Relaxed structures: In0.75Al0.25As/In0.375Al0.4375Ga0.1875As0.75Sb0.25 on In0.75Al0.25As(001)

Each layer is strained to the substrate's lattice, and an alloy is one quasirandom cell.

Bulk In0.375Al0.4375Ga0.1875As0.75Sb0.25, strained in its (001) plane (7 Al, 12 As, 3 Ga, 6 In and 4 Sb atoms), relaxed in r2SCAN+rVV10:
32
Lattice="8.4584 0 0 0 8.4584 0 0 0 11.7641" pbc="T T T"
In 4.237 0.052 0.773
In 0.001 4.091 0.835
Al 4.228 4.17 0.765
In 8.447 0.151 0.865
As 2.234 4.172 2.262
As 6.217 4.164 2.26
As 2.136 0.047 2.37
As 6.317 0.059 2.368
Al 6.304 6.33 3.528
Ga 2.156 6.31 3.601
Ga 2.164 2.142 3.73
Al 6.303 2.127 3.707
As 8.442 2.191 5.003
As 4.253 2.097 5.11
Sb 8.437 6.262 5.068
Sb 4.252 6.369 5.189
Al 4.33 4.076 6.546
In 0 0.12 6.644
Al 4.232 0.167 6.644
Al 8.345 4.082 6.554
Sb 2.119 4.106 7.98
As 6.325 4.065 7.994
As 6.223 0.138 8.095
As 2.234 0.163 8.096
In 6.224 6.305 9.433
In 2.25 6.412 9.508
Ga 2.146 2.086 9.632
Al 6.308 2.128 9.558
As 8.441 2.101 10.885
As 4.244 2.209 10.996
Sb 8.447 6.366 11.054
As 4.254 6.242 11.173

A superlattice of the two layers (15 Al, 42 As, 5 Ga, 28 In and 6 Sb atoms), relaxed in r2SCAN:
96
Lattice="8.4584 0 0 0 8.4584 0 0 0 35.5651" pbc="T T T"
In 0.013 0.081 0.694
In 4.222 0.077 0.704
Al 4.219 4.133 0.742
In 0.014 4.145 0.753
As 6.339 0.021 2.227
As 2.231 4.203 2.195
As 6.23 4.195 2.163
As 2.125 0.012 2.254
In 6.286 6.325 3.718
In 2.178 2.122 3.787
In 6.282 2.123 3.771
In 2.179 6.325 3.77
As 8.454 2.123 5.21
As 8.438 6.334 5.208
As 4.236 2.11 5.419
As 4.26 6.342 5.415
Al 4.248 0.008 6.747
In 8.429 0.008 6.742
Al 4.249 4.217 6.741
In 8.429 4.221 6.741
As 2.213 4.233 8.11
As 2.221 8.454 8.13
As 6.224 0.097 8.225
As 6.235 4.132 8.206
In 2.167 2.126 9.66
Al 6.286 2.127 9.657
In 2.174 6.332 9.666
In 6.287 6.334 9.66
As 8.353 2.103 11.018
As 8.457 6.361 11.115
As 4.333 2.211 11.18
As 4.233 6.252 11.276
In 8.431 0.028 12.646
Al 4.249 4.212 12.64
In 8.432 4.208 12.595
In 4.248 0.024 12.662
As 2.203 4.211 14.018
As 6.248 4.233 14.076
As 2.115 0.014 14.169
As 6.335 8.455 14.223
In 2.145 6.292 15.639
In 2.148 2.164 15.655
In 6.303 2.162 15.684
In 6.308 6.296 15.704
As 0.007 2.149 17.151
As 0.017 6.321 17.172
As 4.213 2.224 17.268
As 4.205 6.237 17.285
In 0.02 0.02 18.668
In 4.204 0.014 18.699
In 0.005 4.22 18.733
Al 4.219 4.216 18.707
As 6.35 0.029 20.204
As 2.223 4.214 20.177
As 6.227 4.208 20.16
As 2.105 0.015 20.27
Al 6.304 6.348 21.436
Al 6.323 2.118 21.544
Ga 2.155 6.316 21.535
Ga 2.139 2.143 21.593
As 4.258 2.091 22.945
As 8.433 2.19 22.879
Sb 8.431 6.264 22.975
Sb 4.259 6.375 23.092
Al 4.334 4.061 24.406
Al 8.34 4.075 24.434
In 8.457 0.125 24.526
Al 4.236 0.181 24.51
Sb 2.122 4.099 25.845
As 6.322 4.06 25.861
As 6.22 0.143 25.961
As 2.241 0.164 25.958
In 6.227 6.307 27.292
Al 6.311 2.126 27.416
In 2.257 6.413 27.371
Ga 2.151 2.077 27.493
As 8.44 2.081 28.732
As 4.253 2.21 28.844
Sb 8.448 6.384 28.917
As 4.263 6.242 29.033
In 4.256 0.063 30.384
In 0.002 4.081 30.416
Al 4.235 4.161 30.376
In 8.433 0.162 30.516
As 2.224 4.155 31.839
As 6.236 4.147 31.854
As 2.159 0.066 31.97
As 6.298 0.075 32.03
Ga 2.16 6.305 33.136
Al 6.312 6.299 33.119
Ga 2.175 2.153 33.349
Al 6.301 2.163 33.373
As 0.012 2.143 34.632
Sb 0.01 6.312 34.606
Sb 4.234 6.244 34.718
As 4.232 2.222 34.769
